Relaxed structures from a DFT study of BuOH adsorbed on amorphous SiO2 with 4.1 Si-CH3 per nm²

They can include metastable forms and reference structures, such as a clean host or a free molecule. Learned potentials proposed many of the starting structures, and made any amorphous part.

A slab (C10H34O55Si29), relaxed in r2SCAN+rVV10 with the first 34 atoms held:
128
Lattice="12.0481 0 0 -0.1842 12.0409 0 0 0 32" pbc="T T F"
H 6.495 8.504 5
H 1.397 2.37 5.221
H 5.891 4.253 5.189
H 11.44 11.547 5.236
O 0.269 11.591 5.618
O 0.771 2.226 5.933
O 8.161 3.645 6.092
H 10.633 4.226 6.212
Si 6.606 3.958 6.436
Si 6.571 8.685 6.449
Si 0.771 0.764 6.654
O 7.192 10.182 6.744
H 2.94 4.14 6.884
Si 9.444 3.98 7.027
O 5.941 2.668 7.147
O 7.549 7.546 7.092
O 5.076 8.57 7.086
O 2.237 0.405 7.21
O 6.488 5.182 7.481
O 9.145 0.083 7.704
O 11.695 0.874 7.784
O 9.067 5.368 7.81
O 3.884 10.753 7.875
O 9.703 2.679 7.951
Si 7.654 6.183 7.968
Si 7.948 10.878 8
Si 3.326 0.06 8.346
Si 10.2 1.178 8.301
Si 4.285 9.267 8.312
O 8.806 9.659 8.647
O 2.967 8.441 8.835
O 6.863 11.426 9.101
O 5.329 9.28 9.562
O 2.308 11.819 9.685
Si 2.996 4.301 8.334
O 2.982 5.895 8.487
O 4.468 1.165 8.658
Si 5.357 2.518 8.666
O 4.365 3.744 8.988
O 1.776 3.617 9.16
O 7.33 6.454 9.528
Si 2.842 7.033 9.594
O 6.519 2.626 9.806
O 10.342 1.088 9.901
Si 9.222 9.485 10.205
O 1.407 6.83 10.331
O 10.702 10.044 10.441
O 11.713 3.274 10.593
O 4.138 7.027 10.589
Si 1.284 3.336 10.68
O 9.041 7.973 10.716
Si 7.106 11.458 10.711
O 9.024 3.143 10.814
Si 10.444 2.332 10.937
Si 4.98 8.398 10.916
Si 7.577 2.409 11.019
Si 7.703 7.086 10.966
Si 2.027 0.32 11.132
O 7.93 0.841 11.053
O 8.201 10.354 11.093
O 1.979 1.955 11.213
O 0.339 11.858 11.358
O 6.419 7.956 11.512
O 1.673 4.607 11.656
O 5.884 11.229 11.743
Si 1.165 6.164 11.796
O 3.969 9.25 11.846
Si 11.455 10.613 11.751
O 8.053 5.993 12.079
O 0.334 9.365 12.2
O 2.794 11.662 12.248
O 10.736 1.77 12.412
O 7.054 2.729 12.522
O 11.726 6.192 12.451
O 1.958 7.204 12.786
H 4.324 4.759 12.928
Si 3.387 10.308 12.932
O 10.406 11.196 12.86
H 10.391 4.328 13.155
H 8.912 3.463 13.284
Si 1.168 8.551 13.324
Si 5.995 11.204 13.406
Si 10.299 0.652 13.504
Si 8.564 5.852 13.634
O 4.426 4.225 13.722
C 9.477 4.252 13.745
H 7.097 9.086 13.718
H 8.316 10.349 13.703
O 8.736 0.97 13.828
O 6.191 0.687 13.924
Si 7.332 1.825 13.886
O 2.275 9.579 13.866
O 4.57 10.658 13.944
H 2.393 4.524 13.999
Si 11.319 6.65 14.007
O 9.731 6.973 13.984
C 7.316 10.104 14.047
H 3.722 1.785 14.166
H 2.001 2.058 14.34
O 0.073 8.034 14.389
H 6.295 5.472 14.49
C 3.316 4.47 14.585
H 6.785 7.161 14.665
H 9.747 3.962 14.758
C 7.128 6.128 14.755
H 0.295 0.577 14.852
C 2.941 1.985 14.903
H -0.037 4.406 14.867
C 11.291 0.798 15.042
H 3.445 5.428 15.108
H 7.297 10.121 15.139
C 11.909 5.417 15.261
C 7.127 2.775 15.443
H 6.209 3.359 15.364
H 2.455 11.932 15.428
H 11.226 1.801 15.469
C 3.212 3.327 15.572
H 0.838 5.743 15.621
H 7.94 3.44 15.71
H 10.936 0.087 15.791
H 7.391 5.957 15.801
C 2.873 0.844 15.906
H 11.241 5.38 16.124
H 6.996 2.047 16.247
H 4.134 3.269 16.162
H 2.409 3.56 16.282
H 3.833 0.721 16.413
H 2.113 1.03 16.671

A slab (C10H34O55Si29), relaxed in r2SCAN+rVV10 with the first 34 atoms held:
128
Lattice="12.0481 0 0 -0.1842 12.0409 0 0 0 32" pbc="T T F"
H 6.495 8.504 5
H 1.397 2.37 5.221
H 5.891 4.253 5.189
H 11.44 11.547 5.236
O 0.269 11.591 5.618
O 0.771 2.226 5.933
O 8.161 3.645 6.092
H 10.633 4.226 6.212
Si 6.606 3.958 6.436
Si 6.571 8.685 6.449
Si 0.771 0.764 6.654
O 7.192 10.182 6.744
H 2.94 4.14 6.884
Si 9.444 3.98 7.027
O 5.941 2.668 7.147
O 7.549 7.546 7.092
O 5.076 8.57 7.086
O 2.237 0.405 7.21
O 6.488 5.182 7.481
O 9.145 0.083 7.704
O 11.695 0.874 7.784
O 9.067 5.368 7.81
O 3.884 10.753 7.875
O 9.703 2.679 7.951
Si 7.654 6.183 7.968
Si 7.948 10.878 8
Si 3.326 0.06 8.346
Si 10.2 1.178 8.301
Si 4.285 9.267 8.312
O 8.806 9.659 8.647
O 2.967 8.441 8.835
O 6.863 11.426 9.101
O 5.329 9.28 9.562
O 2.308 11.819 9.685
Si 2.991 4.299 8.334
O 2.966 5.892 8.493
O 4.468 1.166 8.658
Si 5.355 2.519 8.666
O 4.363 3.746 8.985
O 1.772 3.603 9.151
O 7.331 6.452 9.528
Si 2.843 7.035 9.597
O 6.51 2.624 9.814
O 10.327 1.079 9.901
Si 9.224 9.482 10.204
O 1.411 6.85 10.341
O 10.706 10.037 10.439
O 11.7 3.262 10.572
O 4.143 7.027 10.583
Si 1.27 3.33 10.669
O 9.041 7.971 10.716
Si 7.104 11.452 10.711
O 9.013 3.136 10.824
Si 10.434 2.325 10.935
Si 4.982 8.396 10.914
Si 7.566 2.405 11.028
Si 7.705 7.083 10.967
Si 2.025 0.319 11.132
O 7.916 0.838 11.066
O 8.207 10.356 11.092
O 1.971 1.955 11.215
O 0.337 11.855 11.353
O 6.422 7.956 11.512
O 1.64 4.607 11.638
Si 11.459 10.606 11.748
O 5.884 11.21 11.743
Si 1.155 6.165 11.794
O 3.967 9.243 11.848
O 8.06 5.99 12.079
O 0.346 9.362 12.192
O 2.79 11.66 12.249
O 10.741 1.765 12.407
O 11.713 6.215 12.436
O 7.043 2.721 12.537
O 1.954 7.19 12.806
Si 3.384 10.304 12.931
O 10.414 11.189 12.861
H 10.39 4.318 13.158
H 8.917 3.443 13.296
Si 1.162 8.549 13.33
Si 6 11.181 13.405
Si 10.319 0.647 13.505
Si 8.564 5.84 13.636
C 9.477 4.24 13.75
H 7.11 9.064 13.705
H 8.319 10.336 13.711
O 8.758 0.967 13.841
H 2.511 4.418 13.833
O 6.213 0.663 13.925
Si 7.348 1.806 13.893
H 4.265 4.238 13.867
O 2.277 9.57 13.868
O 4.568 10.654 13.943
Si 11.322 6.646 14.007
O 9.731 6.953 14.004
C 7.318 10.079 14.045
H 3.893 1.792 14.274
H 2.158 2.016 14.315
H 3.378 6.396 14.412
O 0.057 8.043 14.386
C 3.384 4.454 14.493
H 6.28 5.464 14.489
C 7.118 6.113 14.746
H 6.767 7.143 14.654
H 0.337 0.592 14.814
H 9.752 3.963 14.765
H -0.046 4.387 14.826
C 3.056 2.01 14.946
C 11.335 0.8 15.026
O 3.501 5.736 15.103
H 7.29 10.086 15.137
C -0.074 5.405 15.215
H 6.149 3.245 15.433
H 11.267 1.801 15.457
C 7.122 2.75 15.451
H 0.947 5.697 15.477
H 2.604 11.972 15.542
C 3.232 3.394 15.559
H 7.877 3.495 15.677
H 11.005 0.082 15.78
H 7.366 5.948 15.796
C 2.952 0.911 15.994
H 11.389 5.403 16.137
H 4.102 3.41 16.225
H 2.365 3.642 16.183
H 7.1 2.022 16.266
H 3.873 0.848 16.579
H 2.13 1.105 16.688

A slab (C10H34O55Si29), relaxed in r2SCAN+rVV10 with the first 34 atoms held:
128
Lattice="12.0481 0 0 -0.1842 12.0409 0 0 0 32" pbc="T T F"
H 6.495 8.504 5
H 1.397 2.37 5.221
H 5.891 4.253 5.189
H 11.44 11.547 5.236
O 0.269 11.591 5.618
O 0.771 2.226 5.933
O 8.161 3.645 6.092
H 10.633 4.226 6.212
Si 6.606 3.958 6.436
Si 6.571 8.685 6.449
Si 0.771 0.764 6.654
O 7.192 10.182 6.744
H 2.94 4.14 6.884
Si 9.444 3.98 7.027
O 5.941 2.668 7.147
O 7.549 7.546 7.092
O 5.076 8.57 7.086
O 2.237 0.405 7.21
O 6.488 5.182 7.481
O 9.145 0.083 7.704
O 11.695 0.874 7.784
O 9.067 5.368 7.81
O 3.884 10.753 7.875
O 9.703 2.679 7.951
Si 7.654 6.183 7.968
Si 7.948 10.878 8
Si 3.326 0.06 8.346
Si 10.2 1.178 8.301
Si 4.285 9.267 8.312
O 8.806 9.659 8.647
O 2.967 8.441 8.835
O 6.863 11.426 9.101
O 5.329 9.28 9.562
O 2.308 11.819 9.685
Si 2.997 4.306 8.335
O 2.988 5.899 8.482
O 4.468 1.166 8.66
Si 5.357 2.519 8.665
O 4.364 3.743 8.988
O 1.779 3.628 9.172
O 7.328 6.459 9.524
Si 2.851 7.032 9.597
O 6.514 2.63 9.811
O 10.338 1.085 9.901
Si 9.225 9.486 10.204
O 1.424 6.812 10.343
O 10.706 10.048 10.436
O 11.715 3.266 10.591
O 4.148 7.03 10.583
Si 1.283 3.338 10.688
O 9.044 7.975 10.715
Si 7.107 11.457 10.71
O 9.024 3.141 10.817
Si 10.442 2.329 10.937
Si 4.985 8.398 10.918
Si 7.575 2.412 11.022
Si 7.706 7.088 10.962
Si 2.03 0.319 11.132
O 7.923 0.844 11.053
O 8.209 10.36 11.093
O 1.994 1.959 11.222
O 0.34 11.866 11.355
O 6.427 7.963 11.513
O 1.668 4.592 11.686
Si 11.461 10.614 11.746
O 5.887 11.219 11.742
Si 1.173 6.156 11.812
O 3.97 9.251 11.848
O 8.064 5.982 12.059
O 0.349 9.369 12.183
O 2.797 11.668 12.252
O 10.739 1.765 12.409
O 11.725 6.196 12.448
O 7.05 2.731 12.526
O 1.954 7.203 12.803
Si 3.387 10.306 12.934
O 10.418 11.191 12.863
H 4.148 3.449 13.017
H 10.403 4.324 13.15
H 8.934 3.44 13.284
Si 1.164 8.555 13.322
Si 5.998 11.196 13.405
Si 10.3 0.648 13.501
Si 8.558 5.832 13.617
C 9.488 4.242 13.737
H 7.088 9.075 13.748
H 8.313 10.331 13.697
O 8.734 0.957 13.811
O 6.195 0.683 13.913
Si 7.336 1.821 13.888
O 4.441 3.791 13.869
O 2.27 9.582 13.866
O 4.569 10.661 13.947
Si 11.305 6.66 13.999
O 9.713 6.962 13.981
H 2.254 2.189 14.137
C 7.315 10.098 14.054
H 2.591 4.669 14.209
H 6.292 5.381 14.418
O 0.049 8.052 14.374
H 6.708 7.087 14.594
C 3.293 3.98 14.693
C 7.09 6.07 14.706
H 0.298 0.692 14.842
H 9.758 3.966 14.754
H -0.042 4.424 14.86
C 11.281 0.818 15.042
C 2.602 2.678 15.059
H 7.306 10.136 15.146
H 4.37 1.482 15.25
C 11.908 5.434 15.255
H 2.252 11.931 15.371
H 11.136 1.8 15.497
C 7.164 2.736 15.47
H 6.192 3.23 15.476
H 1.702 2.917 15.64
H 3.667 4.473 15.596
H 0.841 5.76 15.605
H 7.933 3.469 15.686
H 10.99 0.058 15.77
C 3.49 1.725 15.848
H 7.326 5.917 15.761
H 11.247 5.399 16.124
C 2.782 0.44 16.25
H 7.167 1.987 16.266
H 3.852 2.243 16.744
H 3.263 11.814 16.8
H 1.91 0.643 16.878

A slab (C10H34O55Si29), relaxed in r2SCAN+rVV10 with the first 34 atoms held:
128
Lattice="12.0481 0 0 -0.1842 12.0409 0 0 0 32" pbc="T T F"
H 6.495 8.504 5
H 1.397 2.37 5.221
H 5.891 4.253 5.189
H 11.44 11.547 5.236
O 0.269 11.591 5.618
O 0.771 2.226 5.933
O 8.161 3.645 6.092
H 10.633 4.226 6.212
Si 6.606 3.958 6.436
Si 6.571 8.685 6.449
Si 0.771 0.764 6.654
O 7.192 10.182 6.744
H 2.94 4.14 6.884
Si 9.444 3.98 7.027
O 5.941 2.668 7.147
O 7.549 7.546 7.092
O 5.076 8.57 7.086
O 2.237 0.405 7.21
O 6.488 5.182 7.481
O 9.145 0.083 7.704
O 11.695 0.874 7.784
O 9.067 5.368 7.81
O 3.884 10.753 7.875
O 9.703 2.679 7.951
Si 7.654 6.183 7.968
Si 7.948 10.878 8
Si 3.326 0.06 8.346
Si 10.2 1.178 8.301
Si 4.285 9.267 8.312
O 8.806 9.659 8.647
O 2.967 8.441 8.835
O 6.863 11.426 9.101
O 5.329 9.28 9.562
O 2.308 11.819 9.685
Si 3 4.303 8.334
O 2.995 5.896 8.493
O 4.47 1.164 8.659
Si 5.358 2.516 8.667
O 4.367 3.742 8.987
O 1.777 3.618 9.155
O 7.335 6.451 9.53
Si 2.847 7.035 9.599
O 6.514 2.622 9.816
O 10.339 1.085 9.9
Si 9.221 9.482 10.203
O 1.409 6.822 10.33
O 10.701 10.049 10.432
O 11.709 3.278 10.578
O 4.132 7.041 10.605
Si 1.28 3.337 10.673
O 9.046 7.971 10.715
Si 7.105 11.455 10.713
O 9.021 3.141 10.812
Si 10.443 2.334 10.929
Si 4.984 8.409 10.924
Si 7.576 2.407 11.024
Si 7.703 7.089 10.969
Si 2.028 0.32 11.13
O 7.928 0.84 11.062
O 8.204 10.355 11.093
O 1.971 1.955 11.211
O 0.344 11.849 11.357
O 6.428 7.969 11.506
O 1.67 4.599 11.655
Si 11.453 10.608 11.744
Si 1.176 6.154 11.795
O 3.97 9.27 11.846
O 5.889 11.226 11.752
O 8.053 6.001 12.089
O 0.315 9.346 12.19
O 2.799 11.679 12.249
O 10.747 1.768 12.398
O 7.069 2.726 12.538
O 11.755 6.183 12.481
O 1.97 7.222 12.768
Si 3.392 10.324 12.937
O 10.417 11.191 12.863
H 10.447 4.317 13.13
H 8.944 3.482 13.232
Si 1.167 8.565 13.316
Si 5.998 11.197 13.416
Si 10.334 0.653 13.5
H 3.744 7.054 13.534
Si 8.608 5.853 13.627
C 9.526 4.251 13.709
H 3.946 4.589 13.732
H 8.296 10.275 13.685
O 8.775 0.966 13.846
H 7.024 9.056 13.777
O 6.226 0.681 13.934
Si 7.37 1.811 13.894
O 2.261 9.602 13.854
H 2.683 2.474 14.037
Si 11.333 6.656 14.027
O 9.754 6.997 13.964
O 4.559 10.693 13.956
C 7.296 10.074 14.06
H 2.305 4.926 14.223
O 4.406 7.169 14.228
O 0.105 8.03 14.402
C 3.25 4.499 14.572
H 6.393 5.425 14.574
H 9.777 3.936 14.719
H 0.383 0.704 14.758
C 7.231 6.075 14.82
H 6.85 7.095 14.78
C 3.034 3.03 14.909
H -0.012 4.434 14.933
C 11.373 0.828 15.005
H 3.957 2.553 15.247
H 7.304 10.13 15.152
C 11.855 5.434 15.324
H 11.245 1.811 15.462
C 7.178 2.748 15.463
H 6.202 3.236 15.481
C 3.777 6.83 15.457
H 2.747 7.214 15.469
H 11.115 0.07 15.747
H 2.294 2.915 15.707
H 7.936 3.495 15.672
C 3.762 5.329 15.743
H 0.728 5.791 15.788
H 7.555 5.868 15.842
H 4.767 4.995 16.02
H 11.101 5.359 16.111
H 4.322 7.359 16.243
H 7.187 2.01 16.269
H 3.131 5.159 16.625
